Relaxed point defects in BaZrO3 (Pm-3m)

Each is one defect in a periodic cell, named by the atoms that it adds and removes. Nearby atoms may have rearranged, and its site needn't be the most stable one. Unless it was free, the lattice is the bulk crystal's, which may come from another functional.

Sc in place of one Zr atom (Ba26O78ScZr25, charge -1), relaxed in r2SCAN:
130
Lattice="12.6152 4.2051 0 0 12.6152 -4.2051 4.2051 0 12.6152" pbc="T T T"
O 2.102 8.407 -2.105
O 6.311 8.407 -2.102
Zr 2.1 10.533 -2.103
O 4.207 10.504 -2.102
Zr 6.305 10.512 -2.103
O 8.41 10.508 -2.103
Zr 10.515 10.509 -2.098
O 2.102 12.594 -2.104
O 6.314 12.61 -2.103
O 10.51 12.613 -2.102
O 8.412 14.714 -2.102
Zr 10.508 14.718 -2.102
O 12.611 14.71 -2.102
Ba 0.032 0.032 0.033
O 2.104 2.103 -0.021
Ba 4.171 4.172 0.033
Ba 8.41 4.205 0.007
O 2.101 6.315 -0.002
O 6.307 6.309 0
O 10.505 6.308 -0.004
Ba 4.197 8.409 0.001
Ba 8.414 8.406 0.004
Ba 12.648 8.377 0.033
O 2.102 10.505 0.002
O 6.309 10.509 -0.001
O 10.509 10.515 0.002
Ba 4.172 12.647 -0.032
Ba 8.405 12.619 -0.004
Ba 12.622 12.615 0
O 10.512 14.715 0.001
Sc 2.103 2.101 2.102
O 4.226 2.102 2.103
Zr 6.286 2.101 2.104
O 2.103 4.226 2.102
O 6.315 4.207 2.103
O 10.503 4.202 2.103
Zr 2.104 6.286 2.103
O 4.209 6.315 2.103
Zr 6.311 6.306 2.102
O 8.407 6.311 2.102
Zr 10.533 6.308 2.101
O 12.594 6.306 2.102
O 2.102 8.413 2.105
O 6.31 8.412 2.103
O 10.507 8.414 2.104
Zr 2.102 10.508 2.102
O 4.205 10.511 2.105
Zr 6.304 10.516 2.099
O 8.409 10.516 2.104
Zr 10.514 10.512 2.104
O 12.612 10.521 2.103
O 6.309 12.615 2.104
O 10.509 12.617 2.103
Zr 10.516 14.722 2.1
O 12.615 14.716 2.105
O 14.717 16.816 2.111
O 2.101 2.102 4.226
O 6.315 2.102 4.209
Ba 4.172 4.172 4.172
Ba 8.409 4.203 4.198
Ba 12.647 4.236 4.172
O 6.309 6.309 4.205
O 10.504 6.306 4.208
Ba 4.201 8.404 4.201
Ba 8.414 8.406 4.202
Ba 12.647 8.377 4.173
O 6.307 10.51 4.203
O 10.509 10.514 4.206
O 14.717 10.519 4.21
Ba 4.204 12.622 4.205
Ba 8.407 12.618 4.21
Ba 12.618 12.61 4.202
O 10.517 14.717 4.205
O 14.718 14.714 4.207
O 4.207 2.103 6.314
Zr 6.306 2.102 6.312
O 8.412 2.103 6.312
O 6.309 4.205 6.308
O 10.508 4.206 6.31
O 4.203 6.309 6.312
Zr 6.303 6.304 6.304
O 8.407 6.307 6.311
Zr 10.512 6.308 6.306
O 12.61 6.308 6.314
Zr 14.717 6.306 6.286
O 6.307 8.409 6.303
O 10.51 8.41 6.31
O 14.718 8.413 6.316
O 4.206 10.511 6.303
Zr 6.308 10.514 6.308
O 8.41 10.51 6.307
Zr 10.512 10.512 6.308
O 12.614 10.514 6.31
Zr 14.716 10.511 6.308
O 6.307 12.612 6.3
O 10.514 12.614 6.305
O 14.717 12.615 6.313
Zr 10.512 14.716 6.309
O 12.617 14.718 6.305
Zr 14.722 14.72 6.312
O 6.309 2.102 8.407
Ba 4.205 4.197 8.411
Ba 8.406 4.2 8.416
Ba 12.618 4.208 8.406
O 6.307 6.31 8.408
O 10.508 6.307 8.411
O 14.715 6.307 8.413
Ba 4.208 8.415 8.414
Ba 8.407 8.413 8.413
Ba 12.618 8.406 8.406
O 6.307 10.504 8.406
O 10.515 10.51 8.41
O 14.717 10.516 8.413
Ba 8.378 12.646 8.442
Ba 12.61 12.618 8.414
O 10.52 14.717 8.408
O 14.716 14.716 8.411
O 4.202 2.101 10.507
Zr 6.308 2.103 10.534
O 8.414 2.101 10.505
O 6.307 4.208 10.505
O 10.516 4.203 10.512
O 14.716 4.204 10.513
O 4.204 6.307 10.511
Zr 6.307 6.31 10.514
O 8.41 6.308 10.512
Zr 10.509 6.302 10.516
O 12.613 6.306 10.51
Zr 14.719 6.307 10.509
O 14.716 8.409 10.512

Sc in place of one Zr atom (Ba26O78ScZr25, charge +1), loosely relaxed in r2SCAN:
130
Lattice="12.6152 4.2051 0 0 12.6152 -4.2051 4.2051 0 12.6152" pbc="T T T"
O 0.009 6.35 -2.095
O 6.22 8.44 -2.097
O 2.17 8.462 -2.109
Zr 2.05 10.429 -2.105
Zr 6.283 10.549 -2.104
O 8.392 10.48 -2.102
Zr 10.505 10.519 -2.101
O 4.135 10.759 -2.104
O 6.385 12.626 -2.102
O 10.47 12.608 -2.09
O 12.602 14.63 -2.108
O 8.419 14.711 -2.099
Zr 10.507 14.712 -2.103
O 6.326 2.124 -0.006
O 2.18 2.185 -0.021
Ba 4.226 4.218 -0.031
Ba 8.398 4.18 -0.02
O 2.113 6.339 -0.014
O 6.323 6.324 0.007
O 10.617 6.301 0.03
Ba 4.22 8.416 0.018
Ba 8.396 8.436 -0.027
Ba 12.639 8.427 -0.036
O 6.298 10.514 -0.001
O 10.517 10.496 0.006
O 2.096 10.646 -0.035
Ba 8.417 12.611 0.004
Ba 12.583 12.602 0.022
Ba 4.232 12.656 0.039
O 10.519 14.712 0.007
O 1.376 0.359 2.101
O 4.251 2.003 2.1
Zr 6.329 2.105 2.108
Sc 2.27 2.281 2.103
O 6.33 4.217 2.109
O 10.445 4.191 2.108
O 1.993 4.262 2.096
O 12.925 5.661 2.104
Zr 2.095 6.334 2.098
O 4.212 6.291 2.101
Zr 6.279 6.312 2.107
Zr 10.426 6.254 2.102
O 8.45 6.363 2.104
O 10.762 8.339 2.108
O 2.14 8.441 2.054
O 6.288 8.407 2.101
O 8.433 10.418 2.099
Zr 2.115 10.531 2.1
O 4.217 10.527 2.099
Zr 6.32 10.509 2.105
Zr 10.537 10.483 2.107
O 12.623 10.608 2.105
O 6.336 12.612 2.096
O 10.492 12.593 2.108
Zr 10.512 14.701 2.113
O 12.623 14.7 2.108
O 6.321 2.123 4.214
O 2.182 2.184 4.228
Ba 4.22 4.216 4.244
Ba 8.402 4.173 4.233
O 2.115 6.342 4.203
O 6.329 6.331 4.204
O 10.618 6.299 4.181
Ba 4.208 8.43 4.212
Ba 8.405 8.426 4.233
Ba 12.651 8.427 4.243
O 6.325 10.515 4.21
O 10.511 10.491 4.205
Ba 4.21 12.64 4.199
Ba 8.413 12.619 4.205
Ba 12.62 12.625 4.201
O 10.529 14.71 4.204
O 14.724 14.715 4.193
Ba 12.575 4.171 4.328
O 4.227 2.107 6.348
Zr 6.321 2.11 6.329
O 8.422 2.112 6.311
O 6.318 4.222 6.31
O 10.51 4.205 6.326
O 14.725 4.221 6.332
O 4.218 6.322 6.302
Zr 6.319 6.323 6.312
O 8.428 6.324 6.283
Zr 10.528 6.313 6.31
O 12.626 6.32 6.321
Zr 14.731 6.325 6.28
O 6.319 8.434 6.34
O 10.511 8.412 6.306
O 14.735 8.434 6.337
O 4.209 10.515 6.292
Zr 6.313 10.531 6.309
O 8.411 10.513 6.313
Zr 10.517 10.517 6.309
O 12.619 10.509 6.301
Zr 14.726 10.524 6.308
O 6.32 12.63 6.288
O 10.507 12.62 6.312
O 14.722 12.625 6.313
Zr 10.521 14.728 6.3
O 12.621 14.725 6.298
Zr 14.712 14.719 6.295
Ba 16.772 16.793 8.288
O 6.337 2.12 8.409
Ba 4.206 4.198 8.409
Ba 8.425 4.205 8.41
Ba 12.63 4.223 8.412
O 6.324 6.348 8.41
O 10.527 6.331 8.41
O 14.721 6.331 8.425
Ba 4.174 8.401 8.39
Ba 8.435 8.411 8.384
Ba 12.623 8.42 8.408
O 10.496 10.517 8.412
O 14.726 10.537 8.414
O 6.297 10.645 8.439
Ba 12.617 12.623 8.416
Ba 8.434 12.656 8.372
O 14.719 14.717 8.402
O 4.216 2.113 10.5
Zr 6.321 2.111 10.541
O 8.429 2.125 10.485
O 6.307 4.234 10.481
O 10.527 4.223 10.509
O 14.697 4.215 10.499
Zr 6.317 6.29 10.507
O 8.412 6.303 10.52
Zr 10.511 6.327 10.513
Zr 14.726 6.325 10.5
O 14.733 8.42 10.522
O 12.618 6.354 10.55

One interstitial Sc atom (Ba12O36ScZr12, charge +3), loosely relaxed in r2SCAN:
61
Lattice="4.2051 8.4101 4.2051 4.2051 4.2051 -8.4101 -4.2051 8.4101 -4.2051" pbc="T T T"
O -0.008 10.615 -10.456
Zr 2.153 10.484 -10.446
Zr 2.178 14.859 -10.333
Ba 0.006 8.405 -8.403
O 2.189 10.583 -8.417
Ba 0.019 12.615 -8.429
Ba 4.221 12.639 -8.384
O 1.911 14.728 -8.364
Ba 4.208 16.915 -8.332
O 4.398 5.877 -6.752
O 0.019 10.423 -6.448
Zr 6.199 10.469 -6.397
Zr -2.072 10.582 -6.357
O 6.19 12.618 -6.395
O 4.173 14.754 -6.401
Zr 2.108 6.282 -6.333
O 2.257 8.384 -6.318
O 6.112 8.41 -6.34
Zr 2.103 10.544 -6.32
O 4.163 10.588 -6.265
Zr 2.076 14.742 -6.252
Zr 6.261 14.76 -6.346
O 2.12 16.83 -6.289
O 6.262 16.855 -6.341
O 0.031 6.401 -6.17
O 2.053 12.642 -6.234
O -2.164 8.475 -6.003
Ba 7.597 12.458 -4.34
Ba 0.019 4.213 -4.22
O 2.313 6.314 -4.239
Ba 0.41 8.368 -4.247
O 6.199 10.42 -4.206
O -1.749 10.502 -4.168
O 2.035 10.549 -4.177
Ba 0.02 12.637 -4.194
Ba 4.054 12.624 -4.182
O 6.149 14.704 -4.217
O -2.275 6.616 -4.136
Ba 4.197 8.494 -4.122
O 2.169 14.825 -4.125
Sc -2.488 8.709 -3.95
O 0.024 6.207 -2.256
O 2.185 4.203 -2.09
Zr 2.123 6.306 -2.099
O 2.05 8.436 -2.079
O -1.777 8.454 -2.139
O 4.178 10.497 -2.111
O 6.194 12.601 -2.09
O -0.057 14.71 -2.125
Zr 2.069 14.749 -2.071
Zr 6.27 10.47 -2.047
Zr 2.095 10.556 -2.048
O 2.162 12.698 -1.991
O 0.003 2.095 -1.924
O 4.198 6.375 -1.946
O 0.013 10.712 -1.884
Ba -0.009 4.151 -0.018
O 1.988 6.272 -0.022
Ba 4.152 8.42 0.027
O 2.217 10.537 0.025
O 6.206 10.462 0.032

Sc in place of one Ba atom (Ba11O36ScZr12, charge +1), loosely relaxed in r2SCAN:
60
Lattice="4.2051 8.4101 4.2051 4.2051 4.2051 -8.4101 -4.2051 8.4101 -4.2051" pbc="T T T"
O 0.012 10.425 -10.351
O 2.178 12.608 -10.411
O 2.211 10.442 -8.42
Ba 0.016 12.571 -8.41
O 1.916 14.784 -8.445
O 4.196 6.131 -6.781
O 0.007 10.49 -6.445
O 2.07 12.616 -6.393
O 4.222 14.668 -6.447
Zr -2.1 10.488 -6.27
Zr 2.107 10.528 -6.327
Zr 6.327 10.522 -6.261
Zr 2.072 14.719 -6.322
O 0.042 6.251 -6.221
Zr 2.064 6.354 -6.238
O 2.191 8.389 -6.246
O 4.223 10.611 -6.232
O -0.003 14.727 -6.195
O 2.109 16.82 -6.219
O 6.495 12.633 -5.867
Ba -0.033 4.244 -4.207
O 2.269 6.152 -4.232
Ba -0.03 8.418 -4.188
Ba 4.223 8.46 -4.169
O 6.369 10.277 -4.2
O -1.815 10.471 -4.211
O 2.009 10.566 -4.213
Ba 0.006 12.616 -4.202
Ba 4.128 12.622 -4.197
Sc 7.719 13.302 -4.217
O 2.214 14.644 -4.219
O 6.25 14.748 -4.213
Ba 4.19 16.824 -4.212
O 6.494 12.629 -2.522
O 0.014 6.312 -2.197
O 2.106 8.406 -2.222
Zr -2.114 10.497 -2.156
O 4.227 10.552 -2.206
O 0.007 14.633 -2.233
O 2.187 16.809 -2.245
Zr -2.136 6.35 -2.147
Zr 2.098 6.305 -2.072
Zr 2.107 10.511 -2.124
Zr 6.337 10.524 -2.133
Zr 2.058 14.741 -2.086
O 2.067 4.195 -2.003
O 0.004 10.533 -1.96
O 2.12 12.601 -2.032
O -0.004 1.918 -1.653
Ba -0.047 8.389 -0.052
Ba 0.005 4.285 -0.013
O 2.026 6.472 0.025
Ba 4.254 8.385 -0.005
O 2.298 10.357 0.023
O 6.155 10.654 0.002
Ba -0.028 12.642 -0.042
O 2.084 14.705 -0.009
O 2.031 4.201 2.019
Zr 2.047 10.557 2.024
O 2.183 12.579 2.032
